Relaxed surfaces of YMg2Rh3 (P-3m1)

Miller indices refer to the conventional cell with roughly a = 4.6 Å, c = 5.5 Å. A slab's termination, or an adsorbate's site, needn't be the most stable one. Unless it was free, the lattice is the bulk crystal's, which may come from another functional.

A (11-20) slab (8 Mg, 12 Rh and 4 Y atoms), relaxed in r2SCAN:
24
Lattice="5.5522 0 0 0 7.8554 0 0 0 22.103" pbc="T T F"
Y 0 0 7.463
Mg 3.639 2.654 7.65
Mg 1.913 5.201 7.65
Rh 0.917 2.583 7.799
Rh 4.635 5.272 7.799
Rh 2.776 0 7.851
Rh 4.575 1.284 9.829
Rh 0.977 6.572 9.829
Rh 2.776 3.928 9.936
Mg 1.888 1.328 9.951
Y 0 3.928 9.975
Mg 3.665 6.528 9.951
Y 0 0 12.128
Rh 2.776 0 12.167
Mg 3.665 2.6 12.152
Mg 1.888 5.256 12.152
Rh 0.977 2.644 12.274
Rh 4.575 5.211 12.274
Rh 4.635 1.344 14.304
Rh 2.776 3.928 14.252
Rh 0.917 6.511 14.304
Mg 1.913 1.273 14.453
Mg 3.639 6.582 14.453
Y 0 3.928 14.64

A (11-20) slab with CO added as an adsorbate (1 C, 8 Mg, 1 O, 12 Rh and 4 Y atoms), relaxed in r2SCAN with the first 12 atoms held:
26
Lattice="5.5522 0 0 0 7.8554 0 0 0 22.103" pbc="T T F"
Y 0 0 6.213
Mg 3.639 2.654 6.4
Mg 1.913 5.201 6.4
Rh 0.917 2.583 6.549
Rh 4.635 5.272 6.549
Rh 2.776 0 6.601
Rh 4.575 1.284 8.579
Rh 0.977 6.572 8.579
Mg 1.888 1.328 8.701
Y 0 3.928 8.725
Rh 2.776 3.928 8.686
Mg 3.665 6.528 8.701
Rh 2.776 0 10.926
Y 5.552 0 10.857
Mg 3.667 2.602 10.9
Mg 1.886 5.253 10.901
Rh 0.963 2.652 11.045
Rh 4.59 5.203 11.045
Rh 2.778 3.926 13.002
Rh 4.743 1.178 13.2
Mg 2.016 1.318 13.199
Mg 3.536 6.536 13.199
Rh 0.807 6.681 13.2
Y 0.001 3.928 13.409
C 5.551 0 14.595
O 5.545 0.002 15.777

A (11-20) slab with CO added as an adsorbate (1 C, 8 Mg, 1 O, 12 Rh and 4 Y atoms), relaxed in r2SCAN with the first 12 atoms held:
26
Lattice="5.5522 0 0 0 7.8554 0 0 0 22.103" pbc="T T F"
Y 0 0 6.213
Mg 3.639 2.654 6.4
Mg 1.913 5.201 6.4
Rh 0.917 2.583 6.549
Rh 4.635 5.272 6.549
Rh 2.776 0 6.601
Rh 4.575 1.284 8.579
Rh 0.977 6.572 8.579
Mg 1.888 1.328 8.701
Y 0 3.928 8.725
Rh 2.776 3.928 8.686
Mg 3.665 6.528 8.701
Rh 2.774 0 10.915
Mg 3.674 2.593 10.911
Mg 1.876 5.261 10.912
Y 5.55 7.854 10.859
Rh 0.996 2.68 11.048
Rh 4.553 5.173 11.05
Rh 4.664 1.292 13.044
Rh 0.882 6.564 13.044
Mg 1.931 1.287 13.188
Rh 2.778 3.925 13.209
Mg 3.616 6.567 13.188
Y 0.001 3.927 13.422
C 2.772 3.925 15.045
O 2.768 3.924 16.208

A (11-20) slab with CO added as an adsorbate (1 C, 8 Mg, 1 O, 12 Rh and 4 Y atoms), relaxed in r2SCAN with the first 12 atoms held:
26
Lattice="5.5522 0 0 0 7.8554 0 0 0 22.103" pbc="T T F"
Y 0 0 6.213
Mg 3.639 2.654 6.4
Mg 1.913 5.201 6.4
Rh 0.917 2.583 6.549
Rh 4.635 5.272 6.549
Rh 2.776 0 6.601
Rh 4.575 1.284 8.579
Rh 0.977 6.572 8.579
Mg 1.888 1.328 8.701
Y 0 3.928 8.725
Rh 2.776 3.928 8.686
Mg 3.665 6.528 8.701
Y 0.014 0 10.843
Rh 2.781 0.004 10.927
Mg 3.646 2.59 10.899
Mg 1.868 5.272 10.894
Rh 4.576 5.181 11.046
Rh 0.962 2.656 11.058
Rh 4.66 1.243 13.037
Rh 2.586 4.065 13.095
Mg 1.932 1.3 13.217
Rh 0.995 6.453 13.203
Mg 3.703 6.606 13.175
Y 5.309 3.805 13.446
C 1.906 5.185 14.535
O 1.771 5.301 15.713
